Relaxed structures: P63/mmc BaNiO3(11-20) on Fmmm Cs2P3(001)

2 cells of BaNiO3(11-20) on 2 of Cs2P3(001), with [0001] along [100]; the film is strained by +2.6% and −1.1% in the plane and −0.5% along its normal. The learned potential PET-MAD placed the film on the substrate, for up to three pairs of terminations. DFT then relaxed up to 6 Å on each side of the interface, with the rest of the substrate held and the rest of the film rigid, and the same atoms of each slab alone.

The interface (32 Ba, 24 Cs, 32 Ni, 96 O and 36 P atoms), relaxed in r2SCAN+rVV10:
220
Lattice="-6.4676 6.849 0 -7.2529 -6.849 0 0 0 60.48" pbc="T T F"
Cs -7.056 -3.422 7.154
Cs -6.663 3.427 7.154
P -10.487 -3.421 8.537
P -3.627 -3.421 8.537
P -9.217 -4.757 9.613
P -4.905 -2.088 9.615
P -8.824 2.092 9.613
P -4.512 4.761 9.615
Cs -8.426 -1.41 10.695
Cs -1.566 -1.41 10.695
Cs -12.155 1.411 10.697
Cs -5.295 1.411 10.697
P -9.197 -4.754 11.755
P -4.923 -2.098 11.758
P -8.804 2.095 11.755
P -4.531 4.751 11.758
P -3.627 -3.425 12.847
P -3.234 3.424 12.847
Cs -7.057 -3.424 14.433
Cs -10.29 0 14.433
Cs -3.43 0 14.433
Cs -6.664 3.425 14.433
P -6.86 0 16.018
P 0 0 16.018
P -5.589 -1.346 17.104
P -8.131 1.346 17.104
P -1.271 1.346 17.104
P -5.196 5.503 17.104
Cs -5.164 -4.877 18.176
Cs -8.949 -1.972 18.176
Cs -2.088 -1.972 18.176
Cs -4.772 1.972 18.176
P -5.589 -1.346 19.247
P -8.131 1.346 19.247
P -1.271 1.346 19.247
P -5.196 5.503 19.247
P -6.86 0 20.333
P 0 0 20.333
Cs -7.057 -3.424 21.918
Cs -10.29 0 21.918
Cs -3.43 0 21.918
Cs -6.664 3.425 21.918
P -3.626 -3.424 23.504
P -3.234 3.424 23.504
P -9.197 -4.751 24.65
P -4.918 -2.078 24.6
P -8.817 2.066 24.595
P -4.521 4.748 24.655
Cs -8.437 -1.439 25.741
Cs -5.304 1.431 25.679
Cs -1.517 -1.433 25.801
Cs -12.189 1.425 25.786
P -4.855 -2.053 26.724
P -8.854 2.079 26.716
P -9.215 -4.76 26.793
P -4.533 4.727 26.796
P -10.085 3.432 27.839
P -3.269 3.388 27.903
Cs -6.886 -2.76 29.533
Cs -6.876 1.338 29.544
O -4.997 -3.752 31.424
O -5.542 -1.016 31.406
O -8.226 -0.358 31.406
O -8.771 2.374 31.418
O -7.13 -2.549 32.614
Ni -5.257 -2.39 32.61
O -3.387 -2.25 32.639
Ni -6.883 -0.686 32.611
O -10.378 0.878 32.64
Ni -8.509 1.018 32.609
O -6.636 1.178 32.609
Ni -10.116 2.738 32.599
Ba -9.96 -1.92 32.709
Ba -3.798 0.534 32.725
Ba -6.633 -5.416 32.762
Ba -7.126 4.038 32.752
O -4.989 -3.748 33.889
O -5.538 -1.022 33.89
O -8.229 -0.349 33.89
O -8.773 2.376 33.887
O -9.167 -4.474 33.98
O -12.404 -1.045 33.977
O -1.355 -0.334 33.978
O -4.59 3.094 33.979
O -7.014 -5.679 35.311
O -10.252 -2.254 35.294
O -3.506 0.875 35.299
Ni -1.634 1.024 35.275
Ni -3.252 2.736 35.268
O -6.743 4.299 35.308
Ni -4.87 4.447 35.272
Ni -6.486 6.159 35.281
Ba -7.267 -2.663 35.4
Ba -3.281 -2.135 35.423
Ba -10.47 0.748 35.422
Ba -6.49 1.285 35.399
O -9.175 -4.473 36.526
O -12.404 -1.054 36.53
O -1.353 -0.326 36.532
O -4.582 3.097 36.524
O -4.977 -3.765 36.901
O -5.537 -1.048 36.902
O -8.21 -0.34 36.901
O -8.771 2.376 36.902
Ba -6.867 -5.545 38.151
O -7.116 -2.549 38.153
Ni -5.257 -2.405 38.152
O -3.398 -2.264 38.152
Ba -10.101 -2.12 38.151
Ni -6.875 -0.694 38.153
Ba -3.649 0.734 38.152
O -10.35 0.875 38.153
Ni -8.491 1.019 38.152
O -6.632 1.16 38.152
Ni -10.109 2.731 38.153
Ba -6.883 4.158 38.152
O -4.977 -3.763 39.404
O -5.538 -1.047 39.404
O -8.211 -0.338 39.404
O -8.772 2.377 39.404
O -9.163 -4.473 39.697
O -12.397 -1.048 39.697
O -1.35 -0.34 39.696
O -4.584 3.084 39.696
O -7.025 -5.689 40.947
Ba -7.275 -2.691 40.947
O -10.258 -2.264 40.947
Ba -3.241 -2.12 40.946
Ba -10.509 0.734 40.947
O -3.489 0.875 40.948
Ni -1.63 1.019 40.947
Ba -6.475 1.305 40.946
Ni -3.248 2.731 40.948
O -6.723 4.3 40.948
Ni -4.864 4.444 40.947
Ni -6.482 6.155 40.948
O -9.165 -4.472 42.199
O -12.398 -1.047 42.199
O -1.35 -0.338 42.199
O -4.584 3.086 42.199
O -4.977 -3.765 42.491
O -5.537 -1.048 42.492
O -8.21 -0.34 42.491
O -8.771 2.376 42.492
Ba -6.867 -5.545 43.741
O -7.116 -2.549 43.743
Ni -5.257 -2.405 43.742
O -3.398 -2.264 43.742
Ba -10.101 -2.12 43.741
Ni -6.875 -0.694 43.742
Ba -3.649 0.734 43.742
O -10.35 0.875 43.743
Ni -8.491 1.019 43.742
O -6.632 1.16 43.742
Ni -10.109 2.731 43.742
Ba -6.883 4.158 43.742
O -4.977 -3.763 44.994
O -5.538 -1.047 44.993
O -8.211 -0.338 44.994
O -8.772 2.377 44.993
O -9.163 -4.473 45.287
O -12.397 -1.048 45.287
O -1.35 -0.34 45.286
O -4.584 3.084 45.286
O -7.025 -5.689 46.537
Ba -7.275 -2.691 46.537
O -10.258 -2.264 46.537
Ba -3.241 -2.12 46.536
Ba -10.509 0.734 46.537
O -3.489 0.875 46.538
Ni -1.63 1.019 46.537
Ba -6.475 1.305 46.536
Ni -3.248 2.731 46.537
O -6.723 4.3 46.538
Ni -4.864 4.444 46.537
Ni -6.482 6.155 46.537
O -9.165 -4.472 47.789
O -12.398 -1.047 47.789
O -1.35 -0.338 47.789
O -4.584 3.086 47.789
O -4.966 -3.756 48.207
O -5.541 -1.062 48.208
O -8.199 -0.332 48.207
O -8.775 2.363 48.208
Ba -6.899 -5.574 49.296
Ba -10.133 -2.15 49.296
Ba -3.616 0.758 49.3
Ba -6.85 4.182 49.3
O -7.118 -2.549 49.438
O -3.391 -2.269 49.437
O -10.352 0.876 49.438
O -6.624 1.156 49.437
Ni -5.255 -2.408 49.463
Ni -6.872 -0.696 49.463
Ni -8.489 1.016 49.463
Ni -10.105 2.729 49.463
O -4.972 -3.761 50.74
O -5.538 -1.056 50.74
O -8.206 -0.336 50.74
O -8.772 2.369 50.74
O -9.142 -4.456 50.789
O -12.376 -1.032 50.789
O -1.37 -0.357 50.787
O -4.604 3.067 50.787
Ba -7.5 -2.904 52.041
Ba -3.012 -1.907 52.041
Ba -10.733 0.521 52.041
Ba -6.246 1.518 52.041
O -7.006 -5.677 52.054
O -10.24 -2.252 52.054
O -3.509 0.864 52.053
Ni -1.631 1.021 52.089
Ni -3.249 2.732 52.089
O -6.743 4.288 52.053
Ni -4.865 4.445 52.089
Ni -6.483 6.156 52.089
O -9.168 -4.476 53.268
O -12.402 -1.052 53.268
O -1.351 -0.334 53.264
O -4.584 3.091 53.264

The strained slab of P63/mmc BaNiO3(11-20) alone (32 Ba, 32 Ni and 96 O atoms), relaxed in r2SCAN+rVV10:
160
Lattice="-6.4676 6.849 0 -7.2529 -6.849 0 0 0 35.84" pbc="T T F"
O -4.969 -3.748 7.022
O -5.546 -1.054 7.022
O -8.203 -0.324 7.022
O -8.78 2.371 7.022
Ba -6.631 -5.323 8.239
O -7.131 -2.551 8.224
Ni -5.258 -2.401 8.197
O -3.384 -2.251 8.224
Ba -9.865 -1.898 8.239
Ni -6.874 -0.689 8.197
Ba -3.879 0.515 8.239
O -10.365 0.874 8.224
Ni -8.491 1.023 8.197
O -6.617 1.173 8.224
Ni -10.108 2.736 8.197
Ba -7.113 3.939 8.239
O -4.999 -3.776 9.502
O -5.516 -1.026 9.502
O -8.233 -0.352 9.502
O -8.75 2.399 9.502
O -9.159 -4.49 9.577
O -12.393 -1.066 9.577
O -1.332 -0.338 9.577
O -4.566 3.087 9.577
Ni -1.619 1.01 10.846
Ni -3.236 2.723 10.846
Ni -4.853 4.435 10.846
Ni -6.47 6.147 10.846
O -7.013 -5.703 10.87
Ba -7.236 -2.658 10.943
O -10.247 -2.278 10.87
Ba -3.271 -2.153 10.943
Ba -10.47 0.767 10.943
O -3.478 0.875 10.87
Ba -6.505 1.272 10.943
O -6.712 4.299 10.87
O -9.16 -4.491 12.101
O -12.394 -1.067 12.101
O -1.331 -0.337 12.101
O -4.565 3.088 12.101
O -4.971 -3.766 12.476
O -5.531 -1.05 12.477
O -8.204 -0.342 12.476
O -8.765 2.374 12.477
Ba -6.861 -5.546 13.726
O -7.11 -2.551 13.728
Ni -5.251 -2.407 13.728
O -3.392 -2.266 13.728
Ba -10.095 -2.122 13.726
Ni -6.869 -0.695 13.728
Ba -3.643 0.732 13.727
O -10.344 0.874 13.728
Ni -8.484 1.018 13.728
O -6.626 1.158 13.728
Ni -10.103 2.729 13.728
Ba -6.877 4.156 13.727
O -4.971 -3.765 14.979
O -5.532 -1.049 14.979
O -8.205 -0.34 14.979
O -8.766 2.376 14.979
O -9.157 -4.475 15.272
O -12.391 -1.05 15.272
O -1.344 -0.342 15.271
O -4.578 3.083 15.271
O -7.019 -5.691 16.523
Ba -7.269 -2.693 16.522
O -10.252 -2.266 16.523
Ba -3.235 -2.122 16.521
Ba -10.503 0.732 16.522
O -3.483 0.874 16.523
Ni -1.624 1.018 16.523
Ba -6.469 1.303 16.521
Ni -3.242 2.729 16.523
O -6.717 4.298 16.523
Ni -4.858 4.442 16.523
Ni -6.476 6.154 16.523
O -9.159 -4.473 17.774
O -12.392 -1.049 17.774
O -1.344 -0.34 17.774
O -4.578 3.084 17.774
O -4.971 -3.766 18.066
O -5.531 -1.05 18.067
O -8.204 -0.342 18.066
O -8.765 2.374 18.067
Ba -6.861 -5.546 19.317
O -7.11 -2.551 19.318
Ni -5.251 -2.407 19.318
O -3.392 -2.266 19.318
Ba -10.095 -2.122 19.317
Ni -6.869 -0.695 19.318
Ba -3.643 0.732 19.317
O -10.344 0.874 19.318
Ni -8.484 1.018 19.318
O -6.626 1.158 19.318
Ni -10.103 2.729 19.318
Ba -6.877 4.156 19.317
O -4.971 -3.765 20.569
O -5.532 -1.049 20.569
O -8.205 -0.34 20.569
O -8.766 2.376 20.569
O -9.157 -4.475 20.862
O -12.391 -1.05 20.862
O -1.344 -0.342 20.861
O -4.578 3.083 20.861
O -7.019 -5.691 22.113
Ba -7.269 -2.693 22.112
O -10.252 -2.266 22.113
Ba -3.235 -2.122 22.111
Ba -10.503 0.732 22.112
O -3.483 0.874 22.113
Ni -1.624 1.018 22.113
Ba -6.469 1.303 22.111
Ni -3.242 2.729 22.113
O -6.717 4.298 22.113
Ni -4.858 4.442 22.113
Ni -6.476 6.154 22.113
O -9.159 -4.473 23.364
O -12.392 -1.049 23.364
O -1.344 -0.34 23.364
O -4.578 3.084 23.364
O -4.96 -3.758 23.782
O -5.535 -1.064 23.783
O -8.193 -0.333 23.782
O -8.769 2.361 23.783
Ba -6.893 -5.576 24.872
Ba -10.127 -2.152 24.872
Ba -3.61 0.756 24.875
Ba -6.844 4.181 24.875
O -7.112 -2.551 25.014
Ni -5.249 -2.41 25.039
O -3.385 -2.27 25.012
Ni -6.866 -0.698 25.039
O -10.346 0.874 25.014
Ni -8.483 1.015 25.039
O -6.619 1.154 25.012
Ni -10.099 2.727 25.039
O -4.966 -3.763 26.316
O -5.532 -1.057 26.316
O -8.2 -0.338 26.316
O -8.766 2.367 26.316
O -9.136 -4.458 26.364
O -12.37 -1.033 26.364
O -1.364 -0.359 26.362
O -4.598 3.066 26.362
O -7 -5.679 27.63
Ba -7.494 -2.905 27.616
O -10.234 -2.254 27.63
Ba -3.006 -1.909 27.617
Ba -10.727 0.519 27.616
O -3.503 0.862 27.628
Ba -6.24 1.516 27.617
O -6.737 4.287 27.628
Ni -1.625 1.019 27.664
Ni -3.243 2.73 27.665
Ni -4.859 4.444 27.664
Ni -6.477 6.154 27.665
O -9.162 -4.478 28.843
O -12.396 -1.054 28.843
O -1.345 -0.335 28.839
O -4.578 3.089 28.839
